Relaxed structures from a DFT study of one Y atom on free-standing monolayer h-BN with a 21.8° tilt boundary of pentagons and heptagons, with B-B bonds

They can include metastable forms and reference structures, such as a clean host or a free molecule. Learned potentials proposed many of the starting structures, and made any amorphous part.

A slab (B48N48Y, net moment 1 μB), relaxed in r2SCAN+rVV10:
97
Lattice="13.252 0 0 0 19.331 0 0 0 14" pbc="T T F"
N 3.399 9.667 5.047
N 10.028 9.666 5.018
B 4.263 8.557 5.147
B 10.89 10.774 5.131
B 10.891 8.56 5.161
N 5.636 8.951 5.194
N 12.264 8.953 5.211
N 5.634 10.379 5.226
N 12.264 10.382 5.192
B 4.261 10.769 5.197
B 2.004 9.662 5.302
B 8.632 9.666 5.271
N 10.397 12.067 5.334
N 3.773 7.265 5.357
N 10.4 7.273 5.392
B 0.029 7.98 5.433
B 6.655 7.98 5.417
N 1.438 8.3 5.438
N 8.064 8.305 5.431
N 8.063 11.031 5.415
B 6.652 11.348 5.434
B 0.026 11.351 5.431
B 2.347 7.136 5.514
B 8.974 7.145 5.53
N 1.435 11.026 5.47
N 3.768 12.054 5.456
B 8.971 12.193 5.489
B 4.749 6.253 5.627
N 6.161 6.603 5.602
N 12.788 6.605 5.624
B 2.343 12.181 5.592
N 6.154 12.725 5.64
N 12.786 12.733 5.597
B 11.371 13.08 5.602
B 11.376 6.26 5.661
B 4.743 13.065 5.71
N 1.879 5.801 5.789
N 8.505 5.81 5.808
N 8.499 13.53 5.763
B 7.088 13.803 5.849
N 4.269 4.936 5.943
B 0.467 5.524 5.856
B 7.094 5.531 5.854
N 1.874 13.518 5.886
B 0.46 13.805 5.862
N 10.888 14.399 5.904
B 2.832 4.729 6.017
N 10.895 4.945 5.981
N 4.259 14.382 6.045
B 9.453 14.599 5.983
N 0 4.184 6.146
N 6.626 4.189 6.142
B 9.46 4.744 6.051
N 6.617 15.146 6.131
N 13.244 15.157 6.092
B 11.836 15.463 6.149
B 5.22 3.875 6.192
B 11.847 3.879 6.221
B 2.828 14.567 6.17
B 5.215 15.456 6.217
N 8.975 15.906 6.337
B 0.933 3.122 6.434
B 7.562 3.14 6.442
N 2.356 3.421 6.367
N 8.982 3.437 6.406
B 7.557 16.203 6.4
N 4.759 2.537 6.49
N 11.382 2.544 6.531
B 0.899 16.213 6.458
N 4.753 16.806 6.473
N 11.376 16.794 6.471
N 2.348 15.88 6.583
B 9.949 16.925 6.643
B 5.671 1.405 6.693
B 12.3 1.407 6.729
N 7.079 1.789 6.74
B 3.329 2.396 6.654
B 9.957 2.416 6.702
B 3.343 16.95 6.705
N 7.077 17.549 6.711
B 5.674 17.943 6.68
B 12.284 17.927 6.717
N 5.126 0.001 6.845
N 0.45 1.786 6.762
N 0.442 17.534 6.819
N 11.742 19.328 6.862
B 3.69 0.004 7.116
B 10.303 0.001 7.083
B 1.438 0.812 7.135
B 8.074 0.831 7.078
N 2.854 1.16 7.117
N 9.469 18.154 7.119
B 8.073 18.504 7.059
N 9.471 1.177 7.151
N 2.872 18.142 7.277
B 1.38 18.549 7.386
Y 1.747 16.862 8.982

A slab (B48N48Y, net moment 1 μB), relaxed in r2SCAN+rVV10:
97
Lattice="13.252 0 0 0 19.331 0 0 0 14" pbc="T T F"
N 3.399 9.666 4.968
N 10.027 9.666 4.969
B 4.262 8.559 5.1
B 10.889 8.559 5.1
N 5.635 8.951 5.144
N 5.636 10.38 5.144
B 4.263 10.772 5.097
B 10.89 10.771 5.109
N 12.262 8.951 5.152
B 2.006 9.666 5.238
B 8.632 9.665 5.232
N 12.262 10.379 5.161
N 3.77 7.272 5.34
N 10.397 7.271 5.335
N 3.771 12.061 5.333
B 0.027 7.984 5.392
B 6.652 7.984 5.38
N 1.437 8.306 5.4
N 8.063 8.305 5.388
N 1.438 11.026 5.399
N 8.063 11.025 5.393
B 0.028 11.346 5.398
B 6.653 11.347 5.381
N 10.398 12.059 5.351
B 2.345 7.146 5.497
B 8.971 7.145 5.486
B 2.347 12.186 5.491
B 8.972 12.183 5.497
B 4.745 6.264 5.621
B 11.372 6.265 5.627
N 6.157 6.609 5.583
N 12.784 6.61 5.597
N 6.159 12.722 5.58
N 12.785 12.72 5.607
B 4.747 13.069 5.613
B 11.373 13.063 5.643
B 7.088 5.537 5.835
N 1.875 5.815 5.793
N 8.501 5.813 5.777
N 1.878 13.519 5.783
N 8.501 13.516 5.787
B 7.089 13.794 5.836
B 0.463 5.539 5.855
B 0.467 13.792 5.854
N 4.267 14.383 5.943
B 2.829 4.75 6.035
B 9.454 4.75 6.027
N 4.264 4.951 5.955
N 10.89 4.952 5.964
N 10.891 14.376 5.986
B 2.833 14.584 6.021
B 9.452 14.578 6.041
N 6.619 4.198 6.132
N 6.621 15.135 6.13
B 5.214 3.887 6.199
B 11.841 3.893 6.224
N 13.247 4.202 6.161
N -0.001 15.13 6.158
B 5.216 15.447 6.19
B 11.846 15.428 6.241
B 7.551 3.144 6.425
N 2.35 3.445 6.399
N 8.973 3.444 6.385
N 2.358 15.89 6.38
N 8.968 15.884 6.391
B 0.941 16.186 6.433
B 7.55 16.187 6.429
N 4.749 2.551 6.504
N 11.377 2.557 6.538
B 0.93 3.149 6.453
N 4.757 16.785 6.495
N 11.377 16.773 6.557
B 5.66 1.41 6.69
B 12.293 1.425 6.73
N 7.066 1.796 6.724
B 3.324 2.42 6.681
B 9.944 2.426 6.687
B 3.332 16.916 6.668
B 9.94 16.893 6.705
N 0.468 17.536 6.73
N 7.072 17.54 6.734
B 5.664 17.928 6.688
B 12.313 17.926 6.724
N 5.117 0.002 6.825
N 0.448 1.801 6.757
N 11.746 0.009 6.87
B 3.678 0.002 7.06
B 10.296 0.027 7.121
B 1.445 0.83 7.071
B 8.059 0.832 7.057
N 2.844 1.177 7.123
N 9.452 1.188 7.125
N 2.853 18.155 7.117
N 9.47 18.156 7.137
B 1.455 18.502 7.063
B 8.057 18.508 7.073
Y 11.2 17.773 9.032

A slab (B48N48Y, net moment 1 μB), relaxed in r2SCAN+rVV10:
97
Lattice="13.252 0 0 0 19.331 0 0 0 14" pbc="T T F"
N 3.403 9.659 5.004
N 10.031 9.661 4.975
B 4.265 8.552 5.134
B 10.894 8.554 5.096
B 4.266 10.766 5.126
B 10.894 10.766 5.115
N 5.638 8.945 5.174
N 12.267 8.944 5.155
B 8.636 9.659 5.235
N 5.639 10.374 5.169
N 12.267 10.373 5.167
N 10.401 7.263 5.313
B 2.009 9.659 5.261
N 10.402 12.054 5.349
N 3.773 7.264 5.37
B 0.031 7.974 5.393
B 6.656 7.975 5.39
N 1.44 8.297 5.418
N 8.067 8.297 5.383
N 1.441 11.022 5.412
N 8.068 11.021 5.398
B 0.032 11.342 5.399
B 6.657 11.343 5.394
N 3.775 12.056 5.353
B 2.348 7.136 5.52
B 8.975 7.135 5.464
B 2.35 12.183 5.503
B 8.976 12.181 5.494
B 4.748 6.252 5.639
B 11.376 6.254 5.59
N 6.161 6.599 5.589
N 12.79 6.596 5.578
N 6.163 12.72 5.59
N 12.79 12.719 5.594
B 4.751 13.068 5.624
B 11.378 13.062 5.624
N 8.505 5.799 5.742
B 0.468 5.524 5.846
B 7.093 5.523 5.819
N 1.879 5.802 5.81
N 1.881 13.518 5.785
N 8.507 13.517 5.778
B 0.47 13.793 5.839
B 7.095 13.794 5.837
N 10.893 4.939 5.899
N 4.271 14.384 5.946
N 10.896 14.378 5.944
B 9.458 4.732 5.971
N 4.267 4.938 5.972
B 2.835 14.588 6.019
B 9.46 14.582 6.017
N -0.001 4.181 6.139
N 6.625 4.184 6.116
B 2.832 4.734 6.061
N 0.001 15.136 6.129
N 6.628 15.135 6.13
B 5.22 3.872 6.201
B 11.84 3.879 6.152
B 5.221 15.45 6.188
B 11.847 15.437 6.185
N 8.979 3.425 6.332
N 11.366 2.547 6.433
B 7.56 3.131 6.397
N 2.354 3.432 6.443
N 2.357 15.896 6.371
N 8.983 15.89 6.376
B 0.938 16.189 6.426
B 7.561 16.188 6.423
N 4.763 2.537 6.511
B 0.935 3.138 6.479
N 4.761 16.788 6.485
N 11.379 16.777 6.483
B 9.951 2.409 6.633
B 3.332 16.926 6.65
B 5.676 1.397 6.688
B 12.289 1.44 6.696
N 7.085 1.782 6.711
B 3.339 2.401 6.725
B 9.953 16.91 6.675
N 0.448 17.537 6.743
N 7.083 17.538 6.725
B 5.673 17.928 6.681
B 12.298 17.891 6.678
N 0.439 1.785 6.806
N 5.137 19.327 6.83
N 11.76 19.317 6.904
B 3.696 0.004 7.075
B 8.076 0.825 7.058
N 9.478 1.175 7.127
N 9.475 18.145 7.148
N 2.857 18.165 7.096
B 1.454 18.517 7.089
B 8.073 18.498 7.068
B 10.297 19.322 7.119
B 1.461 0.826 7.235
N 2.883 1.173 7.202
Y 12.958 0.503 9.025

A slab (B48N48Y, net moment 1 μB), relaxed in r2SCAN+rVV10:
97
Lattice="13.252 0 0 0 19.331 0 0 0 14" pbc="T T F"
B 1.39 0.793 5.842
B 1.39 18.529 5.853
N 9.453 1.175 6.036
B 8.055 0.827 6.098
N 2.82 1.152 6.079
N 2.82 18.173 6.096
N 9.453 18.15 6.055
B 8.055 18.499 6.111
B 3.68 19.328 6.145
B 10.278 19.328 6.105
N 5.123 -0.002 6.348
N 11.712 -0.002 6.356
N 7.063 1.789 6.431
B 5.66 1.398 6.481
B 12.264 1.392 6.516
N 0.439 1.733 6.508
B 3.311 2.393 6.535
B 9.936 2.409 6.497
B 9.936 16.921 6.53
N 7.063 17.541 6.456
N 0.439 17.597 6.53
B 5.66 17.932 6.5
B 12.264 17.938 6.534
B 3.311 16.938 6.566
N 4.738 2.53 6.684
N 11.362 2.534 6.691
B 7.544 3.138 6.733
N 4.738 16.802 6.717
N 11.362 16.798 6.723
B 0.914 3.101 6.8
N 2.335 3.413 6.834
N 8.964 3.434 6.784
N 8.964 15.9 6.826
B 0.914 16.232 6.835
B 7.544 16.195 6.772
N 2.335 15.921 6.875
B 5.202 3.873 6.976
B 11.827 3.868 7.002
N 6.607 4.188 7.024
B 5.202 15.462 7.019
B 11.827 15.466 7.042
N 13.236 4.162 7.084
B 9.443 4.739 7.142
N 6.607 15.146 7.069
N 13.236 15.172 7.125
B 2.815 4.729 7.168
N 4.25 4.935 7.221
N 10.88 4.937 7.226
B 2.815 14.606 7.214
B 9.443 14.595 7.188
B 7.077 5.53 7.314
N 4.25 14.4 7.27
N 10.88 14.398 7.272
B 0.452 5.514 7.352
N 1.862 5.796 7.401
N 8.489 5.807 7.373
N 1.862 13.538 7.445
N 8.489 13.528 7.417
B 0.452 13.82 7.394
B 7.076 13.805 7.358
B 4.733 6.256 7.528
B 11.36 6.254 7.541
N 6.145 6.604 7.556
N 12.774 6.595 7.578
N 6.145 12.73 7.597
N 12.774 12.738 7.615
B 4.733 13.079 7.573
B 11.36 13.079 7.582
B 2.332 7.138 7.663
B 8.959 7.142 7.654
N 8.05 8.303 7.748
B 2.332 12.195 7.699
B 8.959 12.19 7.688
N 3.758 7.267 7.795
N 10.385 7.268 7.801
B 0.015 7.976 7.764
B 6.64 7.981 7.751
N 1.424 8.3 7.756
N 1.424 11.032 7.775
N 8.05 11.029 7.766
B 0.015 11.355 7.786
B 6.64 11.351 7.775
N 3.758 12.065 7.835
N 10.385 12.064 7.837
B 1.991 9.665 7.91
B 8.618 9.665 7.907
B 4.25 8.557 8.02
B 10.877 8.557 8.027
N 12.25 8.949 7.982
N 5.622 8.95 7.973
N 5.622 10.379 7.986
N 12.25 10.38 7.992
B 4.25 10.772 8.04
B 10.877 10.771 8.044
Y 1.639 0.01 8.08
N 3.387 9.663 8.154
N 10.014 9.663 8.157

A slab (B48N48Y, net moment 1 μB), relaxed in r2SCAN+rVV10:
97
Lattice="13.252 0 0 0 19.331 0 0 0 14" pbc="T T F"
Y 12.956 18.835 4.974
N 2.881 18.161 6.795
B 1.459 18.508 6.764
B 3.694 -0.002 6.927
B 10.295 0.011 6.882
B 1.452 0.816 6.917
B 8.071 0.836 6.937
N 2.854 1.168 6.911
N 9.472 1.188 6.859
N 9.476 18.159 6.868
B 8.074 18.508 6.939
N 11.758 0.016 7.097
N 5.135 0.005 7.172
N 0.437 17.547 7.188
B 5.671 1.403 7.326
B 12.295 1.44 7.329
N 0.446 1.795 7.266
N 7.081 1.793 7.285
B 9.951 2.421 7.337
B 3.337 16.93 7.268
N 7.083 17.55 7.282
B 5.674 17.934 7.308
B 12.287 17.891 7.298
B 3.33 2.405 7.362
B 9.949 16.922 7.357
N 4.758 2.543 7.527
N 11.377 2.554 7.528
N 2.352 15.899 7.546
B 0.933 16.193 7.511
N 4.761 16.794 7.481
B 0.936 3.141 7.588
B 7.559 3.143 7.591
N 2.354 3.434 7.644
N 8.981 3.44 7.639
B 7.558 16.2 7.591
N 11.364 16.783 7.556
N 8.977 15.905 7.654
B 5.219 3.881 7.827
B 11.845 3.893 7.83
N 13.249 15.149 7.848
B 5.218 15.458 7.788
B 11.838 15.451 7.834
N -0.001 4.194 7.886
N 6.625 4.195 7.886
B 2.83 14.597 7.927
N 6.623 15.146 7.872
B 2.833 4.742 7.997
B 9.458 4.748 8
N 4.265 14.392 8.016
B 9.456 14.598 8.013
N 4.269 4.946 8.071
N 10.894 4.952 8.073
B 0.466 13.806 8.141
N 10.891 14.391 8.085
B 0.468 5.537 8.176
B 7.093 5.536 8.179
N 1.879 5.812 8.231
N 8.505 5.813 8.238
N 1.877 13.528 8.178
N 8.503 13.53 8.244
B 7.091 13.807 8.169
B 4.746 13.079 8.35
B 4.749 6.263 8.39
B 11.375 6.268 8.392
N 6.161 6.61 8.424
N 12.788 6.611 8.42
N 6.159 12.731 8.4
N 12.788 12.734 8.41
B 11.374 13.076 8.396
B 2.348 7.148 8.509
B 8.974 7.149 8.519
B 2.346 12.195 8.472
B 8.973 12.195 8.525
B 0.03 7.989 8.609
B 6.655 7.988 8.615
N 1.439 8.309 8.595
N 8.065 8.309 8.61
N 1.438 11.034 8.577
N 8.065 11.034 8.611
B 0.029 11.357 8.601
B 6.654 11.356 8.604
N 3.771 12.067 8.621
N 3.773 7.275 8.659
N 10.4 7.277 8.666
B 2.007 9.673 8.74
N 10.399 12.067 8.675
N 5.637 8.958 8.835
N 12.265 8.958 8.838
B 8.633 9.672 8.767
N 5.636 10.387 8.824
N 12.265 10.388 8.842
B 4.264 8.566 8.881
B 10.892 8.566 8.893
B 4.263 10.78 8.862
B 10.892 10.778 8.898
N 3.401 9.674 8.997
N 10.029 9.672 9.026

A slab (B48N48Y, net moment 1 μB), relaxed in r2SCAN+rVV10:
97
Lattice="13.252 0 0 0 19.331 0 0 0 14" pbc="T T F"
N 3.407 9.653 5.845
N 10.034 9.653 5.846
Y 1.659 19.326 5.919
B 4.269 8.546 5.974
B 10.896 8.547 5.973
N 5.641 8.939 6.021
N 12.269 8.938 6.02
N 5.641 10.368 6.014
N 12.269 10.369 6.014
B 4.269 10.761 5.963
B 10.896 10.76 5.964
B 2.01 9.654 6.09
B 8.637 9.654 6.093
N 3.777 7.255 6.192
N 10.404 7.256 6.192
B 0.035 7.965 6.233
B 6.659 7.969 6.24
N 1.443 8.288 6.24
N 8.069 8.291 6.246
N 1.443 11.021 6.229
N 8.069 11.018 6.236
B 0.035 11.344 6.221
B 6.659 11.34 6.227
N 3.777 12.054 6.171
N 10.404 12.052 6.175
B 2.351 7.126 6.326
B 8.978 7.13 6.336
B 2.351 12.184 6.307
B 8.978 12.179 6.319
B 11.38 6.242 6.449
N 6.164 6.591 6.429
N 12.793 6.583 6.414
N 6.164 12.718 6.408
N 12.793 12.726 6.394
B 4.752 13.067 6.431
B 11.38 13.067 6.428
B 4.752 6.243 6.455
B 0.471 5.501 6.636
N 1.882 5.783 6.585
N 8.508 5.794 6.612
N 1.882 13.527 6.561
N 8.508 13.516 6.59
B 0.471 13.808 6.614
B 7.096 13.793 6.647
B 7.096 5.517 6.67
N 4.27 14.389 6.733
N 10.899 14.386 6.737
B 2.834 4.716 6.815
B 9.462 4.726 6.843
N 4.27 4.921 6.76
N 10.899 4.924 6.761
B 2.834 14.595 6.79
B 9.462 14.584 6.819
N 0.004 4.149 6.904
N 6.626 15.135 6.934
N 0.004 15.161 6.882
B 5.221 3.859 7.006
B 11.847 3.855 6.987
N 6.626 4.175 6.958
B 5.221 15.451 6.983
B 11.847 15.454 6.965
N 2.354 15.91 7.128
B 0.934 3.088 7.188
N 2.354 3.399 7.151
N 8.984 3.421 7.202
N 8.983 15.888 7.18
B 0.934 16.221 7.168
B 7.563 16.184 7.232
N 4.757 2.517 7.303
N 11.381 2.522 7.299
B 7.563 3.125 7.252
N 4.757 16.791 7.284
N 11.381 16.786 7.282
B 3.33 16.927 7.437
B 5.679 1.387 7.51
B 12.283 1.38 7.478
N 0.458 1.721 7.484
B 3.33 2.381 7.454
B 9.955 2.398 7.492
B 9.955 16.91 7.476
N 7.082 17.53 7.546
N 0.458 17.586 7.472
B 5.679 17.921 7.5
B 12.283 17.927 7.468
N 7.082 1.777 7.559
N 5.142 19.319 7.649
N 11.73 19.319 7.642
B 8.074 0.817 7.897
N 2.839 1.142 7.917
N 9.472 18.14 7.949
N 2.839 18.163 7.907
B 8.074 18.488 7.891
B 3.699 19.318 7.855
B 10.297 19.318 7.894
N 9.472 1.165 7.957
B 1.409 18.52 8.148
B 1.409 0.784 8.154
